Relaxed structures from a DFT study of these cases:
- an In vacancy with added H near the interface of amorphous HfO2 on amorphous In2O3
- an In vacancy near the interface of amorphous HfO2 on amorphous In2O3

They can include metastable forms and reference structures, such as a clean host or a free molecule. Learned potentials proposed many of the starting structures, and made any amorphous part.

A periodic cell (HHf40In51O158, charge -2), relaxed in r2SCAN:
250
Lattice="11 0 0 0 11 0 0 0 26.2338" pbc="T T T"
O 10.794 9.36 0.041
O 5.793 9.466 0.226
Hf 5.439 5.505 0.33
O 9.392 7.037 0.286
Hf 7.644 8.089 0.278
O 3.727 6.454 0.491
O 0.904 0.706 0.566
In 9.688 0.111 0.665
O 7.639 0.77 0.69
O 10.868 4.464 0.671
O 2.489 3.436 0.806
In 1.752 5.526 0.845
O 2.618 9.599 1.077
In 4.278 8.339 1.296
In 5.754 0.337 1.487
In 0.585 2.68 1.486
O 3.803 1.225 1.627
O 6.306 7.176 1.619
O 8.58 9.307 1.711
In 10.574 8.39 2.035
O 9.703 1.728 2.051
O 5.47 4.638 2.119
In 7.942 2.993 2.164
O 0.719 6.718 2.413
In 2.103 0.04 2.489
In 4.056 3.146 2.591
O 8.202 5.018 2.638
O 6.115 2.086 2.764
O 2.643 4.895 2.873
O 0.365 9.942 3.221
O 1.371 1.803 3.298
O 3.825 8.006 3.263
O 5.843 10.229 3.263
In 10.057 5.559 3.427
In 6.512 5.972 3.437
O 10.9 3.714 3.493
In 7.67 9.067 3.631
O 9.38 7.649 3.833
In 2.297 6.766 3.973
In 10.282 1.738 4.127
O 8.302 2.474 4.398
In 1.795 3.833 4.486
O 2.804 10.749 4.515
In 6.558 1.106 4.612
O 6.367 7.751 4.554
O 3.729 2.809 4.684
In 4.435 9.313 4.852
O 8.008 10.591 4.953
O 0.593 5.923 5.13
In 0.978 9.932 5.312
O 6.352 5.184 5.41
O 9.284 5.18 5.533
O 3.146 5.457 5.534
O 2.225 8.225 5.506
O 10.451 0.524 5.759
O 5.085 0.266 5.871
In 9.94 7.193 5.915
In 3.14 1.167 6.078
In 7.969 3.803 6.116
O 1.105 2.84 6.224
In 4.649 4.121 6.198
O 6.337 2.609 6.314
In 6.266 7.057 6.608
O 10.657 8.998 6.671
O 4.669 8.406 6.772
In 8.813 10.168 6.806
In 0.045 4.584 6.86
O 8.209 7.984 6.889
In 3.027 6.973 7.084
O 1.687 10.994 7.27
In 0.096 1.464 7.601
O 3.881 2.569 7.553
O 9.602 3.11 7.667
O 4.735 5.691 7.679
In 5.776 1.255 7.796
O 10.273 6.251 7.876
O 7.189 10.645 8.064
O 1.738 4.977 8.214
O 7.582 5.161 8.414
In 0.574 9.423 8.585
O 9.897 10.936 8.593
O 4.346 10.976 8.599
O 1.946 7.802 8.659
O 6.41 7.545 8.783
In 8.546 7.099 8.866
In 2.784 3.471 9.143
In 5.559 9.372 9.082
O 1.35 1.919 9.399
O 6.889 2.138 9.386
In 8.589 3.726 9.54
In 5.79 5.629 9.518
In 0.698 6.297 9.494
O 10.335 8.069 9.784
In 2.878 0.262 9.956
In 8.179 0.395 9.962
O 4.487 4.096 10.135
O 10.495 4.785 10.48
O 1.299 10.079 10.48
O 9.337 2.095 10.718
O 3.938 9.158 10.724
O 6.616 10.204 10.7
O 8.049 7.24 10.938
In 5.638 2.612 11.128
In 0.304 2.694 11.146
O 3.859 1.426 11.322
O 7.269 4.248 11.256
O 5.107 6.446 11.345
O 2.127 3.773 11.416
O 1.7 6.544 11.515
H 4.573 9.129 11.462
In 9.597 8.406 11.689
In 2.096 8.604 11.744
In 3.555 5.244 11.962
O 8.909 10.349 11.99
O 6.88 1.491 12.33
In 6.827 6.775 12.474
In 8.351 2.983 12.59
In 0.079 5.503 12.564
O 0.88 1.391 12.808
In 6.844 10.488 12.805
In 2.94 2.268 13.023
O 4.653 3.596 13.013
O 10.333 3.651 12.961
O 0.277 8.973 13.041
O 9.597 6.901 13.182
O 5.944 8.65 13.213
O 3.173 8.884 13.51
In 10.273 10.826 13.492
O 9.254 1.594 14.033
O 3.908 5.948 14.049
O 1.728 3.706 14.205
O 7.255 3.592 14.34
O 6.481 6.182 14.44
O 3.637 0.913 14.526
O 0.783 6.182 14.496
Hf 0.17 2.517 14.636
Hf 4.601 7.983 14.713
In 2.224 10.307 14.724
Hf 5.409 4.309 14.787
O 9.05 9.258 14.792
Hf 10.492 7.75 14.882
O 6.903 0.292 15.041
O 0.474 0.392 15.177
Hf 2.396 5.382 15.44
Hf 7.923 2.132 15.622
O 1.13 8.671 15.639
O 9.751 3.546 15.698
O 3.647 3.817 15.91
O 6.202 8.388 15.912
O 3.854 9.647 16
Hf 4.935 0.551 16.132
O 9.259 6.434 16.115
O 3.344 7.077 16.245
O 5.894 2.514 16.266
Hf 7.219 6.814 16.418
Hf 8.172 10.033 16.483
O 9.118 0.829 16.602
O 0.952 2.321 16.59
O 5.79 5.315 16.643
O 10.18 9.671 17.217
Hf 9.406 4.663 17.269
O 1.717 4.982 17.314
Hf 2.28 8.44 17.312
Hf 0.086 0.601 17.426
O 6.268 10.644 17.417
O 8.04 3.181 17.492
O 3.699 1.109 17.597
Hf 2.577 3.03 17.624
O 8.001 8.305 17.687
O 1.66 10.344 17.793
Hf 6.251 3.946 17.985
O 0.672 7.419 18.119
O 7.673 5.596 18.221
O 4.406 3.406 18.535
O 10.605 4.369 18.776
Hf 9.991 8.573 18.898
O 8.399 10.329 18.898
O 1.505 1.558 18.963
O 10.084 1.454 19.066
O 3.214 8.928 19.144
Hf 6.536 9.624 19.103
Hf 2.943 0.056 19.343
Hf 1.202 5.748 19.353
O 5.862 7.763 19.353
O 2.119 3.806 19.593
O 3.133 6.191 19.593
O 9.029 7.147 19.944
O 4.967 10.671 19.891
Hf 0.236 2.836 20.12
O 6.151 4.402 20.064
Hf 7.144 6.338 20.229
O 10.502 9.855 20.329
Hf 8.922 0.524 20.463
Hf 4.098 3.576 20.514
Hf 4.004 7.598 20.539
O 7.197 1.718 20.611
O 0.476 7.383 20.629
O 3.651 1.622 20.78
O 7.128 10.139 21.095
O 0.289 4.846 21.159
O 1.954 10.611 21.195
O 8.435 5.056 21.299
O 9.578 2.421 21.358
O 5.47 6.595 21.511
Hf 5.627 0.687 21.565
Hf 7.45 3.413 21.841
Hf 0.856 8.993 21.807
O 3.196 4.62 21.948
Hf 9.884 6.461 21.869
O 1.073 2.387 21.985
O 7.794 7.497 22.043
O 5.378 2.772 22.135
O 2.768 7.953 22.095
O 9.271 0.056 22.416
O 9.998 8.442 22.691
O 4.231 10.836 22.721
Hf 2.458 0.971 22.786
Hf 8.008 9.481 22.915
Hf 1.303 4.361 23.007
O 6.443 4.712 23.19
O 0.645 6.37 23.193
Hf 10.198 1.719 23.318
Hf 6.46 6.729 23.413
O 6.742 0.242 23.523
O 8.196 2.686 23.515
Hf 4.418 4.31 23.613
O 6.104 8.759 23.628
O 0.781 0.464 23.769
O 3.027 2.701 23.759
O 9.21 6.166 23.937
O 1.125 8.878 23.921
O 4.543 6.351 24.005
O 10.769 3.577 24.071
Hf 2.577 7.181 24.135
O 2.512 5.096 24.445
Hf 4.991 10.23 24.557
O 3.087 0.338 24.846
Hf 10.418 7.75 24.77
O 8.507 8.915 24.833
O 9.333 1.043 25.043
O 3.486 8.824 24.979
Hf 7.393 1.721 25.135
O 6.826 6.503 25.445
O 4.941 3.846 25.536
In 9.41 4.71 25.459
O 5.436 1.082 25.569
Hf 1.675 10.076 25.562
O 1.175 7.085 25.706
In 3.532 2.135 25.839
O 7.863 3.483 26.223

A periodic cell (HHf40In51O158, net moment 2 μB), relaxed in r2SCAN:
250
Lattice="11 0 0 0 11 0 0 0 26.2338" pbc="T T T"
O 10.8 9.371 -0.003
O 5.831 9.471 0.198
Hf 5.452 5.513 0.317
O 9.424 7.056 0.29
Hf 7.648 8.1 0.28
O 3.721 6.443 0.482
O 0.918 0.71 0.557
In 9.715 0.126 0.687
O 7.674 0.805 0.694
O 10.87 4.455 0.67
O 2.501 3.415 0.772
In 1.765 5.488 0.804
O 2.617 9.608 1.068
In 4.273 8.343 1.231
In 5.793 0.342 1.462
In 0.618 2.679 1.481
O 3.831 1.204 1.628
O 6.289 7.188 1.595
O 8.605 9.32 1.69
In 10.604 8.351 1.961
O 9.734 1.767 2.064
In 7.955 3.011 2.136
O 5.5 4.648 2.109
O 0.758 6.683 2.404
In 2.123 0.031 2.499
In 4.119 3.123 2.597
O 8.221 5.037 2.62
O 6.14 2.093 2.759
O 2.681 4.822 2.855
O 0.335 9.953 3.122
O 3.809 8.044 3.225
O 5.924 10.264 3.248
O 1.397 1.797 3.306
In 10.067 5.592 3.399
In 6.537 5.993 3.429
O 10.968 3.775 3.539
In 7.768 9.114 3.645
O 9.426 7.68 3.827
In 2.399 6.677 3.88
In 10.296 1.809 4.145
O 8.31 2.515 4.398
In 1.864 3.74 4.503
O 6.428 7.79 4.523
In 6.581 1.145 4.628
O 2.742 10.608 4.594
O 3.78 2.717 4.707
In 4.583 9.348 4.729
O 8.029 10.63 5.01
O 0.563 6.085 5.23
In 0.829 9.875 5.196
O 6.347 5.206 5.426
O 9.322 5.209 5.498
O 3.09 5.357 5.51
O 1.821 7.966 5.464
O 10.545 0.548 5.732
O 5.127 0.224 5.878
In 9.851 7.245 5.957
In 3.172 1.067 6.115
In 7.977 3.828 6.099
O 1.041 2.916 6.248
In 4.662 4.081 6.217
O 6.355 2.6 6.361
O 4.412 8.222 6.463
In 6.161 7.107 6.596
O 10.591 9.065 6.699
In 0.01 4.634 6.905
O 8.125 8.024 6.914
In 8.749 10.193 6.891
In 2.892 6.857 7.098
O 1.747 0.106 7.513
In 0.058 1.529 7.592
O 3.868 2.526 7.607
O 9.525 3.175 7.673
O 4.658 5.66 7.692
In 5.797 1.232 7.851
O 10.184 6.284 7.917
O 1.719 5.08 8.221
O 7.2 10.65 8.24
O 7.514 5.257 8.548
O 9.896 0.014 8.61
O 1.851 7.826 8.632
In 0.519 9.457 8.621
O 6.273 7.644 8.737
O 4.413 10.927 8.691
In 8.463 7.189 8.909
In 2.804 3.588 9.139
O 1.241 2.133 9.366
O 6.884 2.206 9.459
In 5.694 5.763 9.536
In 0.621 6.359 9.539
In 5.563 9.418 9.463
In 2.697 0.49 9.619
In 8.563 3.804 9.573
O 10.282 8.129 9.849
In 8.226 0.461 10.021
O 4.512 4.163 10.196
O 1.385 10.152 10.466
O 10.439 4.875 10.555
O 4.013 8.593 10.696
O 9.309 2.201 10.781
O 6.601 10.378 10.942
O 7.879 7.471 10.951
In 5.57 2.554 11.127
H 4.519 7.863 11.142
O 3.77 1.429 11.184
In 0.273 2.851 11.155
O 2.151 3.786 11.414
O 7.381 4.412 11.446
O 5.215 6.445 11.537
O 1.654 6.556 11.568
In 2.113 8.628 11.649
In 9.522 8.456 11.764
O 9.003 10.482 11.919
In 3.54 5.262 11.977
O 6.824 1.647 12.465
In 7.172 6.286 12.476
In 8.374 3.008 12.671
In 0.007 5.637 12.671
O 0.859 1.462 12.797
In 2.925 2.239 12.934
In 7.034 10.646 12.948
O 4.627 3.581 13.043
O 10.335 3.736 13.046
O 0.292 8.951 13.052
O 9.378 6.904 13.245
In 10.393 10.879 13.418
O 3.214 8.824 13.457
O 6.216 8.708 13.742
O 3.702 5.957 14.026
O 9.279 1.591 14.068
O 1.727 3.745 14.203
O 6.268 6.144 14.42
O 3.668 0.886 14.464
O 7.317 3.629 14.489
Hf 0.19 2.545 14.625
Hf 4.426 7.823 14.639
O 9.057 9.423 14.569
O 0.644 6.239 14.664
In 2.277 10.3 14.669
Hf 5.376 4.168 14.838
O 6.954 0.31 15.023
Hf 10.441 7.913 15.062
O 0.546 0.418 15.187
O 6.48 8.566 15.21
Hf 2.302 5.343 15.448
Hf 7.99 2.087 15.688
O 1.2 8.751 15.653
O 9.769 3.447 15.804
O 3.621 3.779 15.936
O 3.895 9.577 16.003
Hf 4.921 0.544 16.13
O 9.1 6.306 16.077
O 5.884 2.472 16.252
Hf 7.157 6.683 16.301
O 3.372 7.037 16.258
Hf 8.127 9.932 16.362
O 9.206 0.648 16.623
O 1.007 2.371 16.588
O 5.738 5.242 16.661
O 9.834 8.792 16.906
Hf 9.371 4.634 17.319
Hf 2.353 8.465 17.32
Hf 0.16 0.747 17.41
O 1.766 4.955 17.364
O 7.188 8.318 17.388
O 6.322 10.761 17.384
O 3.595 0.991 17.54
O 8.039 3.104 17.563
Hf 2.624 3.04 17.659
Hf 6.26 3.898 18.021
O 1.32 10.203 17.99
O 0.826 7.358 18.096
O 7.636 5.574 18.189
O 4.456 3.249 18.568
O 10.63 4.379 18.782
O 8.554 10.071 18.772
Hf 10.214 8.54 18.949
O 10.092 1.465 19.03
O 1.526 1.577 18.952
Hf 6.561 9.621 19.029
O 3.252 8.958 19.13
Hf 2.94 0.052 19.401
Hf 1.278 5.725 19.353
O 5.856 7.826 19.499
O 2.168 3.801 19.62
O 3.199 6.195 19.611
O 9.021 7.226 19.781
O 4.995 10.699 19.85
Hf 0.244 2.847 20.136
O 6.149 4.414 20.059
Hf 7.149 6.357 20.226
Hf 8.966 0.448 20.414
O 10.54 9.897 20.39
Hf 4.132 3.559 20.543
O 7.241 1.706 20.563
O 0.463 7.426 20.582
Hf 4.043 7.601 20.588
O 3.642 1.6 20.799
O 7.215 10.146 20.997
O 0.32 4.853 21.154
O 8.478 5.059 21.23
O 1.985 10.595 21.209
O 9.603 2.387 21.331
Hf 5.675 0.675 21.535
O 5.479 6.547 21.544
Hf 7.498 3.398 21.803
Hf 9.906 6.458 21.872
Hf 0.884 9.002 21.853
O 1.096 2.388 21.983
O 3.226 4.615 21.959
O 7.836 7.47 21.99
O 5.421 2.748 22.102
O 2.772 7.943 22.121
O 9.272 0.06 22.388
O 10.014 8.44 22.689
O 4.264 10.825 22.691
Hf 2.503 0.978 22.788
Hf 8.025 9.476 22.887
Hf 1.328 4.359 23.008
O 6.486 4.691 23.167
O 0.643 6.37 23.178
Hf 10.222 1.701 23.304
Hf 6.523 6.705 23.421
O 6.768 0.216 23.472
O 8.225 2.67 23.483
Hf 4.457 4.313 23.619
O 6.117 8.74 23.558
O 0.808 0.443 23.744
O 3.064 2.704 23.755
O 9.203 6.159 23.908
O 1.15 8.867 23.937
O 10.786 3.57 24.055
O 4.602 6.334 24.052
Hf 2.61 7.179 24.164
O 2.533 5.1 24.442
Hf 5.023 10.219 24.522
O 3.122 0.331 24.823
Hf 10.429 7.755 24.767
O 8.493 8.884 24.799
O 9.358 1.026 25.029
O 3.524 8.814 24.997
Hf 7.43 1.725 25.118
In 9.433 4.7 25.436
O 6.873 6.486 25.449
O 5.476 1.068 25.535
O 4.972 3.834 25.535
Hf 1.682 10.104 25.557
O 1.179 7.067 25.699
In 3.573 2.123 25.833
O 7.885 3.481 26.192

A periodic cell (HHf40In51O158, net moment 2 μB), relaxed in r2SCAN:
250
Lattice="11 0 0 0 11 0 0 0 26.2338" pbc="T T T"
O 10.796 9.357 0.03
O 5.819 9.487 0.217
Hf 5.422 5.552 0.268
O 9.394 7.026 0.265
Hf 7.64 8.113 0.278
O 0.904 0.687 0.515
O 3.696 6.486 0.469
In 9.675 0.115 0.682
O 7.657 0.867 0.737
O 2.527 3.473 0.699
O 10.849 4.492 0.794
In 1.753 5.546 0.878
O 2.61 9.632 1.093
In 0.641 2.641 1.229
In 4.266 8.365 1.274
In 5.769 0.348 1.48
O 3.805 1.241 1.584
O 6.293 7.197 1.58
O 8.575 9.353 1.686
O 9.774 1.843 1.994
In 10.568 8.396 2.029
In 7.924 2.998 2.111
O 5.496 4.689 2.068
O 0.705 6.716 2.443
In 2.11 0.131 2.471
In 4.098 3.181 2.527
O 8.28 5.02 2.629
O 6.085 2.119 2.73
O 2.588 4.856 2.859
O 1.335 1.993 3.147
O 0.34 10.039 3.142
O 3.83 8.017 3.245
O 5.881 10.298 3.304
In 6.579 6.007 3.387
In 10.088 5.562 3.529
In 7.723 9.156 3.679
O 9.396 7.766 3.817
In 2.311 6.756 3.97
In 10.272 1.732 4.067
O 8.283 2.464 4.287
O 10.812 3.764 4.415
In 1.903 3.708 4.502
O 6.391 7.791 4.514
O 2.753 10.838 4.52
In 6.51 1.115 4.597
O 3.846 2.759 4.622
In 4.383 9.314 4.858
O 8.06 10.685 5.034
O 0.544 6.193 5.185
In 0.949 9.903 5.198
O 6.32 5.222 5.392
O 3.133 5.422 5.483
O 9.051 5.46 5.499
O 2.333 8.304 5.48
O 10.696 0.616 5.721
O 5.073 0.195 5.945
In 9.907 7.343 5.948
In 8.045 3.795 5.978
In 3.136 1.192 6.124
In 4.715 4.089 6.107
O 6.434 2.569 6.274
O 1.521 2.857 6.449
In 6.369 7.07 6.516
In 0.024 4.663 6.656
O 10.697 9.128 6.689
O 4.676 8.327 6.805
O 8.199 8.134 6.921
In 8.824 10.256 6.904
In 2.921 6.918 7.082
O 4.078 2.51 7.538
O 9.654 3.19 7.521
O 1.839 0.137 7.641
In 0.184 1.593 7.591
In 5.871 1.231 7.808
O 4.451 5.447 7.802
O 10.188 6.263 7.861
O 1.634 5.194 8.054
O 7.214 10.582 8.293
O 7.537 5.135 8.456
O 9.942 0.097 8.583
O 1.893 7.89 8.631
In 0.584 9.536 8.634
In 2.935 3.78 8.701
O 6.377 7.438 8.681
In 5.304 9.188 8.779
O 4.541 0.056 8.916
In 8.517 7.115 8.86
O 6.934 2.196 9.39
O 1.446 2.322 9.366
In 8.662 3.753 9.472
In 5.731 5.588 9.489
In 0.622 6.389 9.473
In 2.754 0.621 9.714
O 10.322 8.17 9.769
In 8.227 0.475 10.032
O 4.38 4.089 10.214
O 4.082 8.403 10.387
O 10.488 4.864 10.501
O 1.434 10.223 10.528
O 9.459 2.166 10.673
O 6.558 9.745 10.756
O 8.062 7.231 10.915
H 4.703 7.859 10.927
In 5.58 2.515 11.107
In 0.379 2.93 11.091
O 7.353 4.185 11.337
O 3.77 1.448 11.351
O 5.346 6.351 11.478
O 1.706 6.641 11.493
In 2.311 8.638 11.5
In 9.648 8.3 11.725
O 9.074 10.344 11.772
O 1.988 4.023 11.892
O 7.058 1.24 11.957
In 3.619 5.301 11.959
O 6.253 9.376 11.982
In 7.293 6.057 12.38
In 8.418 2.813 12.549
O 0.902 1.516 12.741
In 0.234 5.505 12.691
O 4.68 3.566 12.999
O 10.29 3.67 13.038
In 2.921 2.33 13.057
O 0.246 8.947 13.122
In 10.605 10.921 13.117
O 9.569 6.812 13.221
In 7.498 10.633 13.248
O 3.251 8.997 13.356
O 9.219 1.362 13.975
O 3.819 5.943 14.092
O 7.153 3.097 14.244
O 6.749 5.648 14.312
O 1.64 3.67 14.409
O 3.659 0.946 14.56
Hf 0.093 2.499 14.649
O 8.795 9.28 14.579
O 0.747 6.252 14.672
In 2.254 10.352 14.66
Hf 5.451 4.081 14.793
Hf 4.183 7.9 14.766
Hf 10.461 7.889 14.993
O 6.075 8.079 14.967
O 6.889 0.244 15.134
O 0.514 0.415 15.123
Hf 2.357 5.293 15.505
O 1.237 8.738 15.622
O 9.62 3.435 15.734
Hf 7.954 2.055 15.753
O 3.646 3.725 15.943
O 9.129 6.359 16.076
Hf 7.106 6.724 16.12
O 3.8 9.617 16.076
Hf 4.889 0.545 16.197
O 5.894 2.466 16.332
O 3.288 7.011 16.371
Hf 8.161 9.917 16.455
O 9.206 0.662 16.635
O 0.894 2.348 16.645
O 5.745 5.268 16.567
O 9.911 8.883 16.883
Hf 9.327 4.681 17.298
O 7.218 8.325 17.34
O 1.755 4.911 17.383
Hf 2.271 8.466 17.368
Hf 0.115 0.716 17.452
O 6.302 10.764 17.452
O 3.572 0.997 17.61
O 8.005 3.136 17.574
Hf 2.584 2.998 17.672
Hf 6.223 3.952 17.996
O 1.28 10.182 18.047
O 0.768 7.324 18.102
O 7.615 5.582 18.181
O 4.413 3.309 18.559
O 10.585 4.382 18.767
O 8.553 10.063 18.775
Hf 10.195 8.542 18.948
O 10.054 1.458 19.048
O 1.489 1.551 18.986
Hf 6.55 9.586 19.045
O 3.206 8.94 19.171
Hf 2.917 0.033 19.441
Hf 1.246 5.704 19.361
O 5.825 7.791 19.467
O 2.127 3.775 19.631
O 3.166 6.172 19.624
O 9.001 7.227 19.773
O 4.974 10.645 19.889
Hf 0.21 2.846 20.14
O 6.134 4.411 20.054
Hf 7.14 6.345 20.197
Hf 8.944 0.442 20.437
O 10.52 9.883 20.404
Hf 4.109 3.553 20.537
O 7.223 1.691 20.574
O 0.444 7.416 20.589
Hf 4.021 7.578 20.591
O 3.631 1.59 20.796
O 7.217 10.133 20.998
O 0.29 4.846 21.158
O 8.459 5.063 21.231
O 1.958 10.593 21.242
O 9.577 2.393 21.342
Hf 5.66 0.666 21.544
O 5.475 6.547 21.547
Hf 7.481 3.396 21.794
O 3.205 4.612 21.949
Hf 9.882 6.462 21.875
Hf 0.87 8.984 21.859
O 1.06 2.391 22.005
O 7.831 7.484 21.982
O 5.404 2.751 22.095
O 2.763 7.925 22.136
O 9.266 0.067 22.407
O 10.006 8.445 22.7
O 4.243 10.829 22.706
Hf 2.477 0.975 22.808
Hf 8.016 9.481 22.896
Hf 1.303 4.365 23.018
O 6.481 4.689 23.16
O 0.621 6.369 23.183
Hf 10.206 1.722 23.319
Hf 6.535 6.699 23.406
O 6.75 0.212 23.458
O 8.207 2.665 23.477
Hf 4.451 4.32 23.596
O 6.119 8.735 23.58
O 3.065 2.703 23.747
O 0.787 0.455 23.773
O 9.18 6.172 23.904
O 1.143 8.862 23.945
O 10.785 3.582 24.123
O 4.614 6.33 24.081
Hf 2.609 7.173 24.18
O 2.539 5.103 24.417
Hf 5.018 10.219 24.524
O 3.111 0.332 24.836
Hf 10.419 7.766 24.769
O 8.502 8.916 24.814
O 9.334 1.038 25.045
O 3.514 8.819 25.004
Hf 7.42 1.764 25.129
O 6.874 6.503 25.438
O 5.485 1.065 25.528
O 4.998 3.839 25.509
In 9.42 4.795 25.521
Hf 1.689 10.08 25.562
O 1.162 7.054 25.702
In 3.611 2.139 25.798
O 7.888 3.513 26.184

A periodic cell (HHf40In51O158, charge -1, net moment 1 μB), relaxed in r2SCAN:
250
Lattice="11 0 0 0 11 0 0 0 26.2338" pbc="T T T"
O 10.796 9.373 0.02
O 5.808 9.479 0.214
Hf 5.4 5.547 0.281
O 9.403 7.056 0.282
Hf 7.637 8.098 0.279
O 0.911 0.73 0.542
O 3.678 6.493 0.46
O 10.873 4.462 0.631
In 9.703 0.121 0.666
O 7.658 0.753 0.663
O 2.505 3.44 0.805
In 1.738 5.527 0.865
O 2.613 9.628 1.068
In 4.268 8.363 1.278
In 5.779 0.354 1.477
In 0.585 2.695 1.471
O 3.826 1.231 1.625
O 6.26 7.193 1.585
O 8.579 9.302 1.714
In 10.574 8.386 2.005
O 9.702 1.74 2.05
O 5.447 4.668 2.076
In 7.956 3.027 2.154
O 0.707 6.72 2.42
In 2.11 0.069 2.48
In 4.054 3.168 2.583
O 8.191 5.05 2.641
O 6.134 2.114 2.753
O 2.646 4.921 2.866
O 0.341 9.983 3.155
O 1.385 1.834 3.282
O 3.796 8.062 3.253
O 5.875 10.274 3.276
In 6.48 5.986 3.415
O 10.892 3.739 3.465
In 10.036 5.585 3.467
In 7.718 9.104 3.656
O 9.428 7.7 3.864
In 2.291 6.787 3.965
In 10.293 1.774 4.122
O 8.309 2.501 4.412
In 1.782 3.877 4.486
O 6.405 7.769 4.513
O 2.757 10.761 4.55
In 6.56 1.143 4.616
O 3.724 2.837 4.688
In 4.458 9.373 4.803
O 8.019 10.635 4.991
O 0.579 5.895 5.14
In 0.909 9.917 5.233
O 6.324 5.214 5.415
O 3.134 5.474 5.526
O 2.067 8.206 5.493
O 9.248 5.232 5.552
O 10.53 0.545 5.741
O 5.072 0.304 5.871
In 9.955 7.229 5.946
In 3.118 1.211 6.065
In 7.952 3.831 6.112
O 1.09 2.878 6.217
In 4.635 4.145 6.215
O 6.327 2.632 6.344
In 6.239 7.111 6.581
O 4.586 8.36 6.624
O 10.636 9.06 6.695
In 0.026 4.619 6.88
O 8.198 8.017 6.892
In 8.787 10.187 6.851
In 2.969 6.997 7.068
O 1.751 0.124 7.487
In 0.061 1.528 7.593
O 3.862 2.57 7.599
O 9.564 3.162 7.676
O 4.679 5.707 7.701
In 5.787 1.251 7.816
O 10.242 6.285 7.905
O 7.212 10.68 8.147
O 1.714 5.047 8.219
O 7.552 5.221 8.507
O 1.883 7.826 8.638
In 0.539 9.449 8.613
O 9.906 10.997 8.603
O 6.37 7.613 8.741
O 4.418 10.959 8.676
In 8.521 7.163 8.886
In 2.806 3.592 9.154
In 5.558 9.393 9.32
O 1.25 2.122 9.368
O 6.891 2.209 9.431
In 5.738 5.731 9.515
In 0.665 6.342 9.532
In 2.708 0.491 9.607
In 8.58 3.796 9.584
O 10.326 8.118 9.838
In 8.214 0.448 9.99
O 4.533 4.139 10.176
O 1.408 10.146 10.442
O 10.462 4.859 10.542
O 4.028 8.599 10.626
O 9.322 2.178 10.76
O 6.611 10.337 10.806
O 7.977 7.379 10.928
In 5.582 2.538 11.117
H 4.549 7.894 11.089
O 3.763 1.435 11.174
In 0.281 2.839 11.158
O 2.16 3.801 11.4
O 7.378 4.4 11.442
O 5.215 6.426 11.468
O 1.671 6.56 11.562
In 2.152 8.636 11.641
In 9.564 8.432 11.759
O 8.971 10.434 11.911
In 3.568 5.254 11.982
O 6.848 1.551 12.391
In 7.128 6.353 12.476
In 8.36 2.968 12.654
In 0.04 5.614 12.678
O 0.863 1.453 12.785
In 2.931 2.238 12.939
In 6.938 10.515 12.862
O 4.649 3.557 13.024
O 10.329 3.72 13.027
O 0.328 8.983 13.025
O 9.451 6.907 13.251
O 6.089 8.592 13.291
O 3.231 8.858 13.438
In 10.344 10.853 13.428
O 3.786 5.959 14.012
O 9.284 1.576 14.055
O 1.736 3.746 14.183
O 6.355 6.069 14.421
O 3.655 0.884 14.461
O 7.303 3.532 14.455
Hf 0.197 2.537 14.61
Hf 4.554 7.896 14.594
O 9.051 9.357 14.567
In 2.257 10.284 14.639
O 0.681 6.223 14.661
Hf 5.405 4.162 14.823
O 6.922 0.25 14.992
Hf 10.444 7.878 15.079
O 0.533 0.406 15.17
Hf 2.365 5.368 15.437
O 6.417 8.439 15.472
O 1.203 8.732 15.642
Hf 7.98 2.021 15.68
O 9.765 3.419 15.786
O 3.637 3.769 15.914
O 3.887 9.591 15.977
Hf 4.923 0.513 16.112
O 9.109 6.297 16.091
O 3.41 7.045 16.238
O 5.892 2.435 16.264
Hf 7.15 6.687 16.346
Hf 8.084 9.85 16.349
O 9.183 0.587 16.601
O 1.008 2.349 16.575
O 5.76 5.208 16.666
O 9.86 8.806 16.911
Hf 9.371 4.606 17.302
O 1.796 4.952 17.346
Hf 2.373 8.449 17.288
Hf 0.146 0.721 17.39
O 6.312 10.688 17.38
O 3.61 0.98 17.54
O 8.046 3.069 17.547
Hf 2.628 3.027 17.636
O 7.371 8.252 17.579
Hf 6.273 3.863 18.024
O 1.336 10.202 17.968
O 0.832 7.354 18.089
O 7.651 5.529 18.226
O 4.454 3.244 18.559
O 10.643 4.367 18.756
O 8.573 10.096 18.809
O 1.526 1.565 18.94
Hf 10.209 8.534 18.949
O 10.092 1.462 19.015
O 3.243 8.939 19.127
Hf 6.587 9.604 19.053
Hf 1.281 5.722 19.335
Hf 2.94 0.037 19.383
O 5.837 7.821 19.526
O 2.166 3.79 19.604
O 3.202 6.174 19.621
O 9.051 7.199 19.821
O 4.992 10.685 19.852
Hf 0.251 2.839 20.118
O 6.14 4.402 20.064
Hf 7.147 6.347 20.22
Hf 8.972 0.451 20.414
O 10.556 9.892 20.389
Hf 4.124 3.556 20.53
O 7.238 1.703 20.56
O 0.482 7.427 20.582
Hf 4.032 7.59 20.597
O 3.644 1.595 20.792
O 7.207 10.15 21.017
O 0.318 4.855 21.136
O 8.463 5.059 21.247
O 1.996 10.586 21.21
O 9.607 2.388 21.321
Hf 5.664 0.671 21.527
O 5.471 6.529 21.559
Hf 7.486 3.394 21.805
Hf 9.901 6.465 21.857
Hf 0.886 8.998 21.855
O 1.097 2.387 21.974
O 3.219 4.606 21.951
O 7.823 7.482 21.985
O 5.413 2.745 22.101
O 2.773 7.932 22.143
O 9.274 0.058 22.389
O 10.008 8.44 22.688
O 4.266 10.829 22.7
Hf 2.503 0.978 22.783
Hf 8.021 9.479 22.895
Hf 1.319 4.367 22.995
O 6.484 4.68 23.181
O 0.624 6.365 23.18
Hf 10.221 1.703 23.294
Hf 6.533 6.697 23.419
O 6.768 0.213 23.485
O 8.222 2.663 23.477
Hf 4.45 4.311 23.61
O 6.119 8.733 23.584
O 0.807 0.44 23.735
O 3.059 2.703 23.757
O 9.174 6.167 23.902
O 1.136 8.862 23.948
O 10.776 3.574 24.038
O 4.614 6.325 24.093
Hf 2.605 7.178 24.191
O 2.533 5.1 24.421
Hf 5.019 10.224 24.534
O 3.114 0.342 24.828
Hf 10.415 7.752 24.773
O 8.497 8.901 24.812
O 9.36 1.031 25.02
O 3.511 8.831 24.989
Hf 7.422 1.716 25.116
In 9.417 4.701 25.421
O 5.463 1.08 25.538
O 4.956 3.84 25.531
O 6.873 6.482 25.453
Hf 1.678 10.108 25.553
O 1.159 7.061 25.703
In 3.559 2.139 25.837
O 7.899 3.459 26.202
